Relaxed structures from a DFT study of Zr in place of Ti at the 180° domain wall on (100) in tetragonal BaTiO3

They can include metastable forms and reference structures, such as a clean host or a free molecule. Learned potentials proposed many of the starting structures, and made any amorphous part.

The defect with the wall at one place (Ba36O108Ti35Zr), relaxed in r2SCAN+rVV10:
180
Lattice="8.3186 0 0 0 7.8106 0 -0.0004 0 35.1627" pbc="T T T"
Ba 4.145 0.02 0.002
Ba 8.305 0.02 0.002
O 2.066 1.971 0.002
O 6.225 1.972 0.002
Ba 4.145 3.925 0.002
Ba 8.305 3.925 0.002
O 2.066 5.877 0.003
O 6.225 5.877 0.002
O 2.114 0.019 1.95
O 6.273 0.019 1.95
O 2.114 3.924 1.95
O 6.273 3.924 1.95
O 0.102 1.972 1.956
Ti 1.933 1.973 1.954
O 4.262 1.972 1.956
Ti 6.093 1.973 1.953
O 0.102 5.877 1.956
Ti 1.933 5.879 1.953
O 4.262 5.877 1.956
Ti 6.093 5.878 1.954
Ba 4.087 0.019 3.901
Ba 8.247 0.02 3.901
O 2.114 1.972 3.902
O 6.273 1.972 3.903
Ba 4.087 3.925 3.901
Ba 8.247 3.924 3.901
O 2.114 5.877 3.902
O 6.274 5.877 3.902
O 2.107 0.019 5.849
Ti 6.088 1.971 5.849
O 2.107 3.925 5.849
O 0.102 5.877 5.85
Ti 1.928 5.877 5.848
O 4.263 5.878 5.85
O 6.267 0.02 5.851
O 0.102 1.972 5.851
Ti 1.928 1.971 5.853
O 4.263 1.972 5.85
O 6.267 3.925 5.851
Ti 6.088 5.876 5.851
Ba 4.086 0.02 7.798
Ba 8.246 0.02 7.798
O 2.115 1.973 7.797
O 6.273 1.972 7.801
Ba 4.086 3.924 7.798
Ba 8.246 3.924 7.798
O 2.116 5.878 7.795
O 6.274 5.877 7.799
O 2.106 0.02 9.743
O 6.267 0.019 9.75
O 0.1 1.972 9.747
O 4.263 1.972 9.748
Ti 6.088 1.973 9.743
O 2.106 3.925 9.743
O 6.267 3.923 9.75
O 0.101 5.877 9.745
Ti 1.927 5.877 9.739
O 4.264 5.877 9.746
Ti 6.088 5.879 9.748
Ti 1.927 1.971 9.753
Ba 4.085 0.022 11.695
Ba 8.246 0.022 11.694
O 2.111 1.973 11.693
O 6.273 1.97 11.703
Ba 4.085 3.923 11.695
Ba 8.246 3.922 11.694
O 2.119 5.879 11.681
O 6.275 5.876 11.698
O 2.104 0.025 13.634
O 0.093 1.972 13.65
Ti 6.097 1.975 13.643
O 2.104 3.922 13.634
O 0.092 5.877 13.639
Ti 1.921 5.875 13.619
O 4.27 5.877 13.638
Ti 6.091 5.88 13.646
O 6.271 0.019 13.656
Ti 1.924 1.97 13.661
O 4.268 1.972 13.652
O 6.271 3.921 13.656
O 2.125 5.879 15.526
Ba 4.121 0.037 15.595
Ba 8.229 0.026 15.598
O 2.097 1.973 15.602
O 6.273 1.97 15.613
Ba 4.121 3.909 15.595
Ba 8.229 3.918 15.599
O 6.253 5.876 15.61
O 6.259 0.02 17.581
O 2.146 0.097 17.581
O 0.083 1.972 17.58
Ti 1.909 1.972 17.58
O 4.28 1.972 17.58
Ti 6.095 1.974 17.58
O 2.146 3.848 17.581
O 6.259 3.922 17.581
Zr 2.024 5.877 17.58
O 4.252 5.877 17.58
Ti 6.168 5.879 17.579
O 8.285 5.877 17.58
O 6.272 1.972 19.547
Ba 4.122 0.036 19.566
Ba 8.23 0.026 19.562
O 2.095 1.972 19.558
Ba 4.122 3.908 19.566
Ba 8.23 3.918 19.562
O 2.123 5.877 19.634
O 6.253 5.877 19.551
O 2.111 0.023 21.531
O 6.277 0.021 21.509
O 0.093 1.972 21.508
Ti 1.929 1.974 21.499
O 4.267 1.972 21.506
Ti 6.102 1.972 21.518
O 2.111 3.92 21.531
O 6.277 3.923 21.509
O 0.091 5.877 21.519
Ti 1.925 5.879 21.54
O 4.269 5.877 21.52
Ti 6.096 5.878 21.513
Ba 4.144 0.021 23.467
Ba 8.305 0.023 23.472
O 2.061 1.971 23.471
O 6.225 1.971 23.46
Ba 4.144 3.924 23.467
Ba 8.305 3.922 23.472
O 2.065 5.877 23.484
O 6.225 5.877 23.465
O 2.018 0.019 25.421
O 6.175 0.019 25.413
Ti 2.198 1.974 25.413
O 4.031 1.972 25.42
Ti 6.354 1.974 25.424
O 8.185 1.972 25.423
O 2.018 3.924 25.421
O 6.175 3.923 25.413
Ti 2.2 5.879 25.427
O 4.031 5.877 25.425
Ti 6.355 5.879 25.419
O 8.186 5.878 25.424
Ba 0.044 0.021 27.369
Ba 4.202 0.021 27.369
O 2.017 1.971 27.37
O 6.175 1.971 27.366
Ba 0.044 3.925 27.369
Ba 4.202 3.925 27.369
O 2.016 5.877 27.373
O 6.176 5.876 27.368
O 2.023 0.018 29.319
O 6.182 0.018 29.316
Ti 2.203 1.974 29.314
O 4.029 1.972 29.317
Ti 6.361 1.975 29.319
O 8.186 1.972 29.317
O 2.023 3.924 29.319
O 6.182 3.923 29.317
Ti 2.203 5.88 29.319
O 4.028 5.877 29.318
Ti 6.361 5.881 29.316
O 8.186 5.877 29.318
Ba 0.043 0.021 31.266
Ba 4.202 0.021 31.266
O 2.017 1.971 31.266
O 6.176 1.971 31.265
Ba 0.043 3.926 31.266
Ba 4.202 3.926 31.266
O 2.016 5.876 31.267
O 6.176 5.876 31.265
O 2.017 0.018 33.218
O 6.176 0.019 33.218
Ti 2.197 1.974 33.213
O 4.029 1.972 33.211
Ti 6.356 1.973 33.214
O 8.188 1.972 33.211
O 2.017 3.924 33.218
O 6.176 3.924 33.218
Ti 2.197 5.879 33.214
O 4.029 5.877 33.212
Ti 6.356 5.878 33.213
O 8.188 5.878 33.212
